Relaxed surfaces of Cu2HgSiSe4 (I-42m)

Miller indices refer to the conventional cell with roughly a = 5.7 Å, c = 10.9 Å. A slab's termination, or an adsorbate's site, needn't be the most stable one. Unless it was free, the lattice is the bulk crystal's, which may come from another functional.

A (001) slab (6 Cu, 3 Hg, 12 Se and 3 Si atoms), relaxed in r2SCAN+rVV10:
24
Lattice="5.7302 0 0 0 5.7302 0 0 0 30.3595" pbc="T T F"
Cu 0 2.865 8.24
Se 3.955 1.493 8.282
Se 1.776 4.237 8.282
Hg 0 0 9.682
Si 2.865 2.865 9.782
Se 1.577 1.593 11.213
Se 4.153 4.137 11.213
Cu 2.865 0 12.465
Cu 0 2.865 12.486
Se 4.457 1.268 13.742
Se 1.273 4.462 13.742
Si 0 0 15.18
Hg 2.865 2.865 15.18
Se 1.273 1.268 16.618
Se 4.457 4.462 16.618
Cu 2.865 0 17.895
Cu 0 2.865 17.873
Se 4.153 1.593 19.146
Se 1.577 4.137 19.146
Si 2.865 2.865 20.577
Hg 0 0 20.677
Se 1.776 1.493 22.078
Cu 0 2.865 22.119
Se 3.955 4.237 22.078

A (001) slab (6 Cu, 3 Hg, 12 Se and 3 Si atoms), relaxed in r2SCAN+rVV10 with the first 8 atoms held:
24
Lattice="5.7302 0 0 0 5.7302 0 0 0 29.0947" pbc="T T F"
Cu 2.865 0 12.476
Cu 0 2.865 12.476
Se 4.135 1.595 13.741
Se 1.595 4.135 13.741
Hg 0 0 15.18
Si 2.865 2.865 15.18
Se 1.595 1.595 16.618
Se 4.135 4.135 16.618
Cu 2.865 0 7.389
Cu 0 2.865 7.389
Se 4.449 1.281 8.207
Se 1.281 4.449 8.207
Si 0 0 9.751
Hg 2.865 2.865 9.859
Se 1.252 1.252 11.179
Se 4.478 4.478 11.179
Cu 2.865 0 17.952
Cu 0 2.865 17.952
Se 4.425 1.306 19.152
Se 1.306 4.425 19.152
Si 0 0 20.56
Hg 2.865 2.865 20.974
Se 1.204 1.204 22.031
Se 4.526 4.526 22.031

A (101) slab (12 Cu, 6 Hg, 24 Se and 6 Si atoms), relaxed in r2SCAN+rVV10 with the first 22 atoms held:
48
Lattice="6.7563 0 0 -1.8964 10.3789 0 0 0 29.3296" pbc="T T F"
Se 0.074 1.727 11.397
Se 2.504 6.916 11.397
Hg 4.326 1.138 12.133
Hg 0 6.327 12.133
Se 3.175 3.438 12.869
Se -1.151 8.628 12.869
Cu 0.948 2.72 13.399
Cu 3.378 7.909 13.399
Se -0.202 4.66 14.216
Se 2.228 9.85 14.216
Si 4.326 4.301 14.665
Si 0 9.491 14.665
Se 0.745 1.053 15.113
Se 3.175 6.243 15.113
Cu 5.275 0.694 15.931
Cu 0.948 5.883 15.931
Se 4.401 2.865 16.46
Se 0.074 8.054 16.46
Hg 1.896 2.276 17.196
Hg 4.326 7.465 17.196
Se 0.745 4.576 17.932
Se 3.175 9.766 17.932
Se 1.471 7.454 7.665
Se 5.57 2.595 7.766
Hg 6.311 0.28 8.109
Cu 3.605 1.898 8.946
Se 2.132 3.725 8.91
Cu -0.341 6.743 8.862
Se 4.691 8.454 9.157
Si 2.346 8.241 9.519
Si 0.068 3.242 9.642
Se 1.276 10.265 10.058
Se 5.511 5.064 10.155
Cu 3.186 4.686 10.802
Cu -1.003 9.911 10.804
Cu 5.304 3.764 18.525
Cu 0.978 8.965 18.509
Se 4.064 5.751 19.245
Se 1.758 0.58 19.26
Si 6.243 0.422 19.677
Si 1.862 5.217 19.825
Se 0.556 7.195 20.147
Cu 2.938 2.289 20.38
Se 5.273 2.305 20.397
Cu 4.955 7.449 20.537
Hg 2.361 8.466 21.214
Se 1.838 3.97 21.599
Se 4.565 9.48 21.642
